Relaxed structures: amorphous SiO2/HfO2 with an oxide layer of 50% Ba and 50% Mo

Each slab has the added oxide between SiO2 below and HfO2 above. Learned potentials melted, quenched and relaxed it. DFT then relaxed only its middle, for up to 12 steps.

A slab (Ba4Hf24Mo4O112Si24), relaxed in r2SCAN:
168
Lattice="10.5 0 0 0 10.5 0 0 0 30" pbc="T T F"
O 4.976 3.59 5.273
O 7.311 4.863 5.324
O 5.118 6.359 5.333
O 6.064 8.851 5.385
O 5.819 0.955 5.474
O 8.28 0.032 5.605
O 8.697 2.614 5.579
O 0.345 1.408 5.651
O 3.318 1.573 5.751
Si 5.746 4.946 5.789
Si 4.845 2.131 6.025
O 3.46 8.271 5.988
Si 6.719 10.214 6.01
Si 8.514 4.124 6.136
O 9.864 5.05 6.082
Si 5.002 7.804 6.063
Si 9.296 1.217 6.155
Si 1.825 1.175 6.329
O 1.703 10.051 6.334
O 1.164 7.209 6.54
Si 2.095 8.552 6.815
Si 0.31 5.913 7.114
O 5.679 4.941 7.422
O 5.481 2.404 7.535
O 1.847 2.175 7.617
O 7.958 3.794 7.633
O 6.62 9.999 7.647
O 5.318 7.782 7.663
O 9.252 0.925 7.784
O 1.253 4.799 7.846
Si 6.4 3.652 8.106
O 9.771 6.56 8.139
O 2.117 8.838 8.413
Si 1.799 3.466 8.595
Si 5.643 9.071 8.596
O 8.858 8.914 8.813
O 4.357 10.012 8.914
Si 9.06 0.019 9.099
O 3.281 3.968 9.1
Si 8.93 7.343 9.248
O 7.514 6.547 9.386
Si 2.892 9.721 9.539
O 2.364 0.717 9.742
O 5.959 3.731 9.677
O 0.903 2.926 9.845
O 7.795 0.527 9.946
O 10.381 0.366 10.021
O 4.921 6.05 10.023
Si 4.468 4.463 10.107
O 6.048 8.476 10.053
Si 1.065 1.4 10.419
Si 6.265 6.891 10.395
O 9.597 7.23 10.72
O 2.731 8.965 10.988
Si 7.986 0.441 11.585
O 4.152 4.088 11.608
O 8.757 9.496 11.76
O 6.704 6.617 11.947
O 1.438 1.548 11.985
O 6.413 0.313 12.054
O 8.584 1.79 12.116
Si 9.547 8.148 12.051
Ba 6.614 3.266 12.285
O 0.602 8.21 12.466
Si 2.122 8.702 12.473
O 4.024 1.046 12.749
Si 2.434 1.074 13.192
O 3.032 7.552 13.217
Si 5.357 0.258 13.254
O 8.805 7.388 13.301
O 2.137 9.985 13.458
Ba 2.599 4.522 13.613
O 5.08 9.2 13.582
Mo 7.217 6.628 13.915
O 7.635 4.971 14.069
O 5.329 6.68 14.146
O 8.608 10.406 14.134
Si 4.296 7.941 14.201
O 4.853 3.499 14.438
O 6.014 1.038 14.509
O 2.166 1.988 14.453
Mo 7.995 0.559 15.572
O 7.489 7.135 15.63
O 3.813 8.207 15.69
Mo 5.477 2.679 15.837
O 0.721 4.563 15.805
O 7.379 2.412 15.879
O 3.075 5.416 16.232
O 7.109 9.745 16.383
O 9.439 0.877 16.493
O 4.324 1.654 16.579
Ba 1.559 0.879 16.753
Ba 8.704 4.453 16.751
O 5.728 4.066 16.991
Mo 1.79 4.731 17.208
O 1.459 8.543 17.258
Hf 3.411 8.11 17.604
Hf 7.296 8.07 17.631
O 0.535 3.287 17.968
O 5.367 8.726 17.964
O 3.11 3.701 18.222
O 8.907 9.202 18.166
O 1.192 6.036 18.339
O 6.673 6.235 18.386
O 9.065 6.703 18.351
O 3.797 6.415 18.705
Hf 0.136 8.056 18.662
O 3.308 9.905 18.668
Hf 5.271 4.874 18.846
O 8.495 3.022 18.91
O 5.336 2.85 19.427
O 0.302 9.957 19.505
Hf 10.448 3.033 19.837
O 7.069 8.468 19.826
Hf 5.311 9.709 19.754
O 6.9 0.59 19.938
O 1.627 1.607 19.958
Hf 3.277 2.81 20.092
Hf 8.079 6.277 20.113
O 1.706 7.942 20.073
Hf 8.683 9.935 20.064
Hf 2.464 6.055 20.238
Hf 7.203 2.645 20.272
Hf 2.16 10.066 20.293
O 1.575 4.256 20.373
O 6.75 4.723 20.352
O 9.454 4.766 20.646
O 4.062 0.9 20.661
O 9.36 1.349 20.693
O 4.067 4.741 20.655
O 9.428 8.021 20.654
O 4.248 8.389 20.725
O 2.892 2.903 22.29
O 8.143 2.899 22.289
O 2.895 6.396 22.285
O 8.142 6.401 22.285
O 2.892 9.913 22.282
O 8.141 9.912 22.281
O 0.168 2.902 22.488
O 5.418 2.898 22.479
O 0.165 6.399 22.482
O 5.416 6.394 22.486
O 0.165 9.903 22.479
O 5.415 9.898 22.482
Hf 4.299 1.149 22.771
Hf 9.549 1.151 22.773
Hf 4.299 4.645 22.776
Hf 9.551 4.648 22.777
Hf 4.305 8.147 22.772
Hf 9.552 8.151 22.769
Hf 1.636 2.9 23.876
Hf 6.883 2.896 23.872
Hf 1.637 6.399 23.868
Hf 6.888 6.395 23.87
Hf 1.636 9.903 23.866
Hf 6.888 9.9 23.868
O 8.174 1.148 24.246
O 2.925 1.151 24.244
O 2.927 4.65 24.248
O 8.175 4.65 24.245
O 2.929 8.152 24.238
O 8.179 8.152 24.238
O 0.483 1.149 24.3
O 5.732 1.149 24.297
O 5.735 4.644 24.301
O 0.487 4.652 24.303
O 5.74 8.146 24.297
O 0.49 8.151 24.291

A slab (Ba4Hf24Mo4O112Si24), relaxed in r2SCAN:
168
Lattice="10.5 0 0 0 10.5 0 0 0 31" pbc="T T F"
O 4.485 0.013 5.068
O 4.401 7.62 5.131
O 4.502 2.638 5.615
O 2.312 8.982 5.708
Si 3.951 9.093 5.667
O 3.802 5.15 5.81
Si 5.057 1.201 6.065
O 6.688 1.162 6.23
O 2.048 3.235 6.442
Si 4.222 6.594 6.412
Si 3.596 3.694 6.459
O 0.42 6.954 6.845
Si 1.615 8.083 6.918
O 8.996 0.065 7.117
O 10.227 4.294 7.068
O 4.698 9.013 7.131
O 5.656 6.439 7.154
O 8.428 6.353 7.343
O 2.917 7.122 7.326
Si 7.608 0.792 7.546
Si 0.862 3.185 7.543
O 4.47 0.941 7.582
Si 9.959 5.845 7.584
O 0.477 1.61 7.726
O 0.916 9.347 7.718
Si 10.395 0.1 7.979
O 4.059 3.789 8.006
Si 6.963 6.134 8.046
O 6.933 4.547 8.337
Si 5.059 10.08 8.279
O 8.03 2.126 8.418
O 6.671 10.283 8.445
O 1.39 3.783 8.969
Si 7.135 3.229 9.209
O 10.206 5.8 9.192
O 7.087 7.058 9.401
O 5.723 2.549 9.543
Si 4.4 3.541 9.579
O 10.117 10.37 9.554
O 4.344 9.819 9.69
Si 0.675 4.793 10.024
O 4.693 4.943 10.222
O 3.384 2.663 10.583
O 7.859 3.711 10.555
O 1.764 5.725 10.747
O 3.522 7.613 10.818
Si 10.217 9.376 10.815
Si 7.431 7.684 10.87
O 0.885 8.228 10.87
O 8.749 8.69 10.938
Si 4.501 8.9 10.998
O 10.353 4.025 11.191
O 6.051 8.547 11.225
Si 2.04 7.188 11.326
Si 8.908 3.497 11.733
O 9.013 1.837 11.919
O 0.239 10.39 11.999
O 7.562 6.65 12.069
Si 3.649 2.688 12.187
Ba 5.087 5.694 12.393
O 3.947 9.563 12.351
O 5.148 2.976 12.609
Si 10.145 1.142 12.833
O 2.675 3.849 12.887
O 3.101 1.369 12.975
O 2.231 6.99 12.961
O 8.386 3.963 13.154
O 0.568 2.325 13.468
Si 3.335 10.405 13.571
Ba 6.909 1.805 13.85
Si 1.429 3.642 13.902
O 0.59 5.081 13.876
O 9.453 0.347 14.092
Si 1.273 6.557 14.211
O 0.129 7.691 14.325
O 1.961 9.932 14.264
Ba 8.392 6.14 14.367
O 5.125 7.716 14.568
O 6.047 4.649 14.686
O 4.446 10.38 14.782
Hf 0.158 9.636 15.072
O 1.949 3.506 15.452
O 1.957 6.325 15.674
Mo 4.851 8.736 15.916
O 8.925 2.457 16.054
O 5.502 2.396 16.187
Mo 5.713 4.123 16.29
O 9.339 8.914 16.317
O 6.342 9.599 16.48
O 0.443 0.698 16.551
O 3.178 9.308 16.74
O 4.127 4.837 16.768
Ba 3.06 1.35 16.933
Hf 2.13 4.846 17.027
O 7.289 4.466 17.056
O 7.42 7.087 17.187
O 4.654 7.493 17.231
Mo 9.834 1.914 17.38
Hf 7.951 9 17.602
O 0.611 3.376 17.759
O 8.678 0.484 18.074
Hf 3.104 8.197 18.448
Hf 7.765 5.779 18.56
O 2.018 6.328 18.551
O 1.082 8.682 18.64
O 2.998 3.705 18.772
O 9.717 5.382 18.761
O 8.79 2.838 18.852
O 5.811 4.227 19.139
O 8.987 7.851 19.111
O 4.693 1.685 19.205
O 0.344 1.348 19.326
O 3.031 10.188 19.362
O 6.893 9.72 19.506
Hf 0.319 6.994 19.617
Mo 4.415 3.417 19.822
Hf 0.026 3.6 19.877
O 4.502 8.237 19.964
Hf 8.299 1.163 20.079
Hf 1.114 10.183 20.077
O 6.892 6.592 20.158
Hf 4.924 10.359 20.3
Hf 7.877 8.416 20.752
O 6.552 1.387 20.998
O 0.139 5.444 21.026
O 4.054 4.956 21.055
O 0.763 8.339 21.147
O 9.189 10.054 21.064
O 9.381 2.508 21.236
O 1.458 3.224 21.33
Hf 5.122 6.743 21.441
O 4.267 2.585 21.561
O 1.33 0.416 21.918
O 4.084 0.01 22.014
O 9.087 7.397 22.136
O 6.463 8.258 22.111
O 3.659 7.376 22.541
Hf 0.284 2.111 22.693
Hf 3.017 3.853 22.746
Hf 5.722 1.854 22.977
O 6.193 5.905 23.013
Hf 10.323 9.119 22.977
Hf 10.428 5.677 23.053
O 6.466 0.032 23.193
O 1.921 5.403 23.337
Hf 2.825 0.311 23.572
O 10.014 3.736 23.619
O 9.973 0.568 23.715
O 2.072 2.24 23.745
Hf 7.687 7.355 23.654
O 4.706 3.863 23.847
O 7.494 2.443 23.91
O 1.539 9.367 23.876
O 0.453 7.277 24.124
Hf 2.544 7.435 24.128
O 8.629 9.034 24.271
O 4.541 1.054 24.396
O 8.75 5.777 24.36
Hf 8.263 0.692 24.831
O 3.661 9.168 24.828
Hf 5.58 9.619 24.81
Hf 5.348 5.577 24.87
Hf 8.387 3.819 25.045
O 6.146 7.647 24.98
O 3.594 6.308 25.372
O 6.733 4.578 25.844
O 8.985 2.164 25.949
O 6.821 0 26

A slab (Ba4Hf24Mo4O112Si24), relaxed in r2SCAN:
168
Lattice="10.5 0 0 0 10.5 0 0 0 30" pbc="T T F"
O 0.985 2.749 5.158
O 1.237 5.369 5.285
O 4.037 5.784 5.356
O 2.121 0.061 5.532
O 10.129 0.573 5.533
O 2.299 7.861 5.51
O 9.185 4.072 5.741
O 6.572 4.59 5.844
Si 2.515 6.272 5.833
O 8.583 8.67 5.837
Si 1.067 1.28 5.867
O 7.373 2.01 5.92
Si 0.334 4.105 5.855
O 6.233 7.219 5.904
Si 5.492 5.781 6.17
Si 7.741 3.559 6.372
Si 1.964 9.177 6.407
Si 9.562 9.841 6.445
O 6.373 9.893 6.377
Si 7.108 8.425 6.536
Si 7.122 0.737 6.935
O 0.416 9.106 6.957
O 1.441 1.63 7.436
O 8.574 0.166 7.462
O 0.587 4.054 7.456
O 2.531 6.176 7.45
O 5.068 5.57 7.73
O 2.905 9.26 7.733
O 7.752 3.458 8.027
O 3.155 3.699 8.001
O 7.347 8.009 8.096
O 6.284 1.317 8.192
Si 1.657 3.068 8.172
Si 3.575 5.255 8.285
Si 7.014 2.495 9.097
O 9.667 8.147 9.234
Si 2.832 9.361 9.346
Si 8.085 7.973 9.508
O 1.233 2.929 9.727
O 3.383 5.492 9.845
O 1.298 9.491 9.808
O 3.576 0.146 9.996
O 8.182 1.815 9.998
O 6.087 3.405 10.085
O 3.509 8.071 10.103
O 7.903 6.574 10.298
Si 0.275 8.373 10.39
O 7.478 9.167 10.428
O 1.209 6.995 10.593
Si 2.808 6.732 10.696
Si 1.138 2.726 11.321
Si 3.491 0.706 11.509
Si 8.542 1.783 11.561
O 2.089 1.472 11.745
Si 6.129 3.813 11.671
O 4.964 1.403 11.804
O 10.071 2.435 11.81
O 10.149 8.718 11.791
Si 7.958 6.309 11.911
Si 7.691 9.344 12.03
O 1.812 3.981 12.106
O 6.674 5.282 12.113
O 8.505 0.298 12.174
O 4.591 3.92 12.244
O 3.109 6.235 12.218
O 7.377 2.788 12.275
O 9.223 5.567 12.522
O 7.814 7.803 12.632
Si 3.206 4.649 12.77
O 6.32 9.775 12.812
O 3.693 10.239 12.858
Si 5.231 0.393 13.107
Ba 0.573 7.098 13.456
Ba 8.947 3.752 14.323
O 3.057 4.64 14.339
O 5.436 1.157 14.497
O 4.812 7.386 14.595
O 8.924 1.207 14.882
O 2.201 8.608 14.95
O 9.652 6.072 15.434
Mo 3.766 8.229 15.648
Ba 1.917 0.775 15.865
O 7.371 4.985 16.102
Ba 4.715 4.741 16.234
O 4.328 9.823 16.273
Mo 8.956 0.617 16.521
Hf 5.659 0.989 16.502
O 10.144 9.859 16.468
Mo 8.452 6.227 16.721
O 7.344 10.261 16.659
O 7.442 7.648 16.842
O 3.975 2.156 16.896
O 10.331 2.034 16.964
O 7.108 2.286 16.955
O 3.543 7.116 17.045
O 10.327 7.049 17.622
O 8.309 5.872 18.57
O 8.845 0.842 18.693
O 1.959 0.998 18.673
O 5.447 0.953 18.691
O 1.932 3.537 18.688
O 1.817 8.787 18.674
O 5.415 3.538 18.774
O 5.388 6.262 18.797
O 5.385 8.761 18.787
Hf 3.664 2.352 18.95
O 8.931 3.416 18.866
Hf 0.197 2.372 18.958
Hf 7.168 2.39 19.027
O 1.911 6.394 19.067
Hf 3.713 7.555 19.125
Hf 7.063 7.633 19.104
Mo 0.367 7.692 19.143
O 9.016 8.466 19.096
Hf 1.954 4.851 20.323
Hf 5.415 4.928 20.316
Hf 8.852 4.875 20.316
Hf 5.4 10.207 20.287
Hf 8.905 10.155 20.321
Hf 1.942 10.288 20.278
O 3.665 3.807 20.518
O 0.183 3.902 20.529
O 3.605 9.092 20.501
O 7.126 9.109 20.545
O 7.145 3.827 20.591
O 10.443 6.49 20.582
O 0.257 9.113 20.563
O 0.161 1.142 20.675
O 3.673 1.128 20.691
O 7.16 1.119 20.715
O 3.74 6.352 20.783
O 7.173 6.397 20.758
O 1.902 0.008 22.409
O 5.411 0.011 22.407
O 8.912 0.011 22.402
O 1.9 5.26 22.411
O 5.409 5.264 22.407
O 8.907 5.264 22.413
O 1.905 2.532 22.609
O 5.408 2.536 22.599
O 8.906 2.538 22.601
O 1.915 7.785 22.606
O 5.414 7.788 22.597
O 8.917 7.786 22.605
Hf 0.154 1.418 22.892
Hf 3.657 1.42 22.894
Hf 7.159 1.42 22.888
Hf 0.164 6.668 22.899
Hf 3.664 6.671 22.892
Hf 7.164 6.671 22.893
Hf 1.906 4.003 23.994
Hf 5.409 4.005 23.988
Hf 8.906 4.004 23.994
Hf 1.915 9.253 23.994
Hf 5.417 9.253 23.989
Hf 8.917 9.256 23.99
O 0.158 0.042 24.363
O 3.66 0.044 24.362
O 7.168 0.044 24.358
O 0.152 2.851 24.421
O 3.66 2.855 24.419
O 7.156 2.854 24.417
O 0.158 5.293 24.371
O 3.656 5.295 24.36
O 7.155 5.296 24.366
O 0.168 8.101 24.426
O 3.67 8.103 24.421
O 7.163 8.104 24.419

A slab (Ba4Hf24Mo4O112Si24), relaxed in r2SCAN:
168
Lattice="10.5 0 0 0 10.5 0 0 0 30" pbc="T T F"
O 5.09 1.649 5.19
O 2.459 2.173 5.206
O 3.092 10.142 5.173
O 7.808 2.2 5.455
O 2.63 7.328 5.48
Si 3.602 1.123 5.676
O 6.095 4.151 5.717
O 10.441 2.784 5.77
O 9.418 0.23 5.934
Si 6.279 2.517 5.907
O 2.141 4.635 5.864
O 0.182 6.115 5.926
Si 3.26 8.761 6.023
Si 1.507 3.139 6.103
Si 9.194 1.832 6.232
O 4.846 8.746 6.247
Si 1.749 6.162 6.256
O 8.343 5.433 6.363
O 9.32 8.074 6.49
Si 6.777 5.261 6.707
O 6.265 6.781 6.662
O 7.219 9.412 6.785
Si 9.443 6.507 6.862
Si 8.832 9.543 6.886
Si 6.088 8.315 7.153
O 3.617 1.126 7.306
O 6.202 2.205 7.506
O 2.619 8.9 7.501
O 1.699 2.822 7.697
O 8.988 1.961 7.857
O 1.749 6.509 7.863
O 6.53 4.688 8.207
Si 3.077 2.262 8.334
O 4.138 3.494 8.434
O 9.324 9.931 8.385
O 9.465 6.393 8.493
Si 5.746 3.326 8.584
Si 2.61 7.685 8.575
O 5.972 8.357 8.786
O 3.969 6.852 8.889
Si 9.097 0.888 9.084
O 3.038 1.579 9.844
Si 5.131 7.461 9.789
O 1.87 8.369 9.811
O 7.732 0.757 9.927
Si 9.762 5.88 10.036
O 10.275 1.241 10.145
O 6.132 3.109 10.118
O 0.159 4.592 10.116
O 5.837 6.195 10.414
O 5.487 0.59 10.729
O 8.343 5.629 10.853
O 4.474 8.448 10.858
O 10.482 7.055 10.991
Si 4.043 1.13 11.07
Si 1.009 8.272 11.174
Si 7.14 0.581 11.438
Si 6.919 5.824 11.541
O 0.27 9.618 11.589
Si 10.283 0.676 11.698
Si 5.856 3.077 11.7
O 4.266 2.587 11.918
Ba 1.556 3.897 11.856
O 3.329 0.014 12.067
O 8.748 0.611 12.229
Si 3.643 8.884 12.153
O 6.285 4.512 12.291
O 2.226 8.113 12.297
O 6.806 9.698 12.301
O 6.76 1.934 12.402
O 0.741 1.549 12.646
O 6.88 7.055 12.573
Si 6.314 8.442 13.159
O 4.669 8.537 13.358
O 1.772 5.886 13.998
O 6.92 8.514 14.642
Ba 2.364 0.995 14.732
Ba 7.668 0.679 14.803
O 8.373 4.08 14.811
O 2.361 3.618 15.195
O 5.2 5.708 15.261
Mo 1.758 5.22 15.578
O 4.873 0.822 15.733
O 10.073 2.331 15.941
O 1.047 7.56 15.938
Hf 6.184 7.123 15.956
O 0.077 4.993 16.21
Mo 9.079 3.693 16.304
Ba 5.047 3.586 16.495
O 2.375 9.782 16.838
O 7.607 6.111 16.95
O 4.856 8.225 16.884
O 7.601 2.726 16.957
O 2.79 5.726 17.038
O 7.061 9.872 17.03
O 10.069 9.678 17.081
Mo 1.076 8.68 17.22
Hf 5.1 10.135 17.264
O 2.904 2.212 17.497
Hf 8.417 9.351 18.369
O 9.041 4.19 18.504
O 9.513 7.567 18.515
O 5.888 1.317 18.601
O 0.888 1.167 18.838
O 1.201 4.109 18.832
O 1.585 7.754 18.769
O 8.66 0.822 18.914
O 6.476 4.43 18.874
Hf 7.941 6.068 18.903
O 6.948 7.909 18.964
Mo 2.192 2.4 19.06
Hf 7.61 2.559 19.052
Hf 2.5 5.782 19.07
O 4.498 9.582 19.329
O 3.589 4.039 19.447
O 4.178 6.449 19.91
O 3.345 1.535 20.139
Hf 0.03 7.835 20.349
Hf 5.468 8.026 20.275
O 9.174 9.387 20.321
Hf 10.169 0.73 20.429
Hf 5.169 0.751 20.364
Hf 10.265 4.229 20.358
Hf 5.254 4.574 20.411
O 9.283 6.02 20.497
O 9.037 2.632 20.592
O 6.229 2.646 20.794
O 1.323 6.057 20.757
O 6.524 6.159 20.843
O 1.116 2.655 20.899
O 1.065 9.636 20.869
O 6.412 9.717 20.953
O 5.245 0.883 22.509
O 10.496 0.888 22.497
O 5.241 4.378 22.511
O 10.491 4.384 22.498
O 5.242 7.874 22.511
O 10.493 7.886 22.499
O 2.525 0.883 22.693
O 7.773 0.881 22.703
O 2.521 4.387 22.695
O 7.768 4.378 22.711
O 2.522 7.886 22.695
O 7.771 7.88 22.706
Hf 1.407 2.634 22.977
Hf 6.656 2.628 22.998
Hf 1.406 6.135 22.979
Hf 6.656 6.129 22.997
Hf 1.408 9.635 22.979
Hf 6.66 9.63 22.993
Hf 3.991 0.881 24.09
Hf 9.249 0.882 24.088
Hf 3.99 4.383 24.092
Hf 9.248 4.379 24.09
Hf 3.99 7.882 24.092
Hf 9.246 7.881 24.089
O 0.044 2.635 24.455
O 2.844 2.634 24.506
O 5.286 2.629 24.47
O 8.101 2.628 24.523
O 0.042 6.133 24.456
O 2.844 6.136 24.511
O 5.287 6.127 24.47
O 8.102 6.133 24.519
O 0.042 9.637 24.454
O 2.843 9.633 24.514
O 5.286 9.631 24.46
O 8.1 9.633 24.519

A slab (Ba4Hf24Mo4O112Si24), relaxed in r2SCAN:
168
Lattice="10.5 0 0 0 10.5 0 0 0 30" pbc="T T F"
O 4.387 8.602 5.149
O 2.157 7.042 5.289
O 7.006 9.18 5.314
O 1.742 9.541 5.367
O 4.971 0.527 5.559
O 9.665 8.575 5.576
Si 2.89 8.423 5.724
Si 5.517 9.542 5.866
O 5.868 2.868 6.003
O 2.182 4.626 6.028
O 10.315 5.756 5.969
O 10.125 0.453 6.097
O 7.888 6.806 6.073
Si 8.16 8.385 6.148
O 8.047 4.34 6.173
Si 0.329 9.527 6.186
O 3.144 2.26 6.312
Si 1.388 6 6.266
Si 4.702 1.822 6.47
O 0.4 2.81 6.487
Si 8.85 5.644 6.637
Si 1.938 3.24 6.791
Si 7.188 3.207 6.895
Si 9.874 1.693 7.068
O 8.286 2.009 7.051
O 3.113 8.473 7.341
O 5.635 9.435 7.479
O 8.072 8.752 7.742
O 0.643 9.047 7.724
O 1.496 6.551 7.798
O 4.987 1.571 8.063
O 8.966 5.626 8.261
Si 1.843 8.073 8.265
O 1.97 3.516 8.376
O 6.578 3.609 8.365
O 10.328 1.296 8.553
Si 6.776 9.222 8.606
Si 5.485 2.676 9.159
Si 8.319 6.686 9.427
O 6.941 7.691 9.411
O 3.51 5.797 9.54
O 6.95 10.457 9.509
Si 2.833 4.257 9.552
O 4.139 3.353 9.681
O 9.647 7.449 9.941
O 1.691 8.223 9.874
Si 10.065 0.995 10.141
O 10.132 9.903 10.374
O 6.068 2.076 10.528
O 8.617 1.548 10.578
O 7.889 5.678 10.601
Si 0.225 8.44 10.61
Si 7.164 0.898 10.821
O 1.925 4.284 10.849
Si 4.446 6.324 10.763
O 0.593 1.629 11.203
O 4.607 7.779 11.223
O 5.117 5.095 11.488
O 9.913 4.219 11.627
Si 8.558 5.045 11.928
O 6.813 0.125 12.126
Si 0.957 4.314 12.13
O 0.317 8.133 12.204
O 7.395 4.13 12.515
Ba 4.451 1.22 12.876
Si 0.766 1.588 12.86
Si 5.868 4.645 12.938
O 1.135 5.735 12.88
O 9.029 6.32 12.881
O 1.357 3.103 13.101
Ba 6.633 8.254 13.082
Si 0.044 6.882 13.22
O 1.734 0.445 13.318
O 5.093 3.461 13.617
O 9.875 1.512 13.775
O 6.026 5.974 13.812
O 7.135 1.195 14.693
O 0.122 7.322 14.769
Mo 8.557 2.024 15.093
O 3.664 1.165 15.188
O 8.15 3.69 15.216
O 5.551 9.412 15.193
Ba 0.897 10.128 15.676
O 0.213 4.57 15.752
O 3.302 3.866 15.945
O 3.023 8.792 15.958
Ba 5.975 4.892 16.157
Mo 0.147 6.123 16.413
Mo 3.605 2.287 16.506
Mo 4.607 9.011 16.601
O 9.083 1.438 16.701
O 1.769 6.684 16.914
O 8.972 6.66 16.88
O 5.383 2.402 16.97
O 5.32 7.383 17.029
O 1.971 1.523 17.07
O 4.55 10.446 17.765
O 0.14 5.579 18.499
O 0.105 0.315 18.677
O 7.244 0.355 18.676
O 7.262 2.881 18.748
O 3.731 5.545 18.717
O 7.053 5.605 18.68
O 3.586 2.561 18.76
O 0.072 2.891 18.786
O 0.154 8.067 18.762
O 3.61 8.126 18.784
Hf 5.632 1.591 18.877
O 7.167 8.108 18.863
Hf 8.915 1.536 18.983
Hf 1.654 1.658 19.038
Hf 1.952 6.789 19.012
Hf 8.827 6.848 18.992
Hf 5.403 6.807 19.122
O 2.08 0.069 20.213
Hf 3.675 4.155 20.231
Hf 0.159 9.425 20.224
O 5.327 0.104 20.339
Hf 7.154 4.22 20.259
Hf 0.108 4.254 20.257
Hf 3.707 9.402 20.328
Hf 7.189 9.517 20.264
O 1.882 5.326 20.421
O 8.904 5.39 20.428
O 8.933 0.12 20.507
O 5.428 2.809 20.62
O 5.391 5.322 20.576
O 8.907 2.83 20.716
O 1.874 2.851 20.721
O 1.901 8.058 20.721
O 5.39 8.065 20.745
O 8.941 8.102 20.703
O 0.155 3.971 22.382
O 3.656 3.971 22.383
O 7.158 3.968 22.383
O 0.164 9.222 22.378
O 3.663 9.217 22.378
O 7.157 9.22 22.381
O 0.156 1.446 22.576
O 3.659 1.443 22.569
O 7.154 1.443 22.573
O 0.153 6.694 22.577
O 3.657 6.692 22.579
O 7.161 6.69 22.57
Hf 1.907 2.561 22.862
Hf 5.406 2.562 22.864
Hf 8.905 2.56 22.864
Hf 1.906 7.808 22.861
Hf 5.41 7.808 22.863
Hf 8.906 7.81 22.861
Hf 0.152 5.223 23.967
Hf 3.654 5.222 23.969
Hf 7.157 5.224 23.966
Hf 0.158 10.473 23.962
Hf 3.659 10.473 23.96
Hf 7.155 10.475 23.965
O 1.904 3.927 24.338
O 5.403 3.93 24.339
O 8.904 3.93 24.337
O 1.911 9.177 24.333
O 5.41 9.18 24.335
O 8.91 9.183 24.33
O 1.911 1.119 24.385
O 5.404 1.123 24.392
O 8.905 1.123 24.391
O 1.9 6.369 24.391
O 5.409 6.372 24.39
O 8.902 6.375 24.397
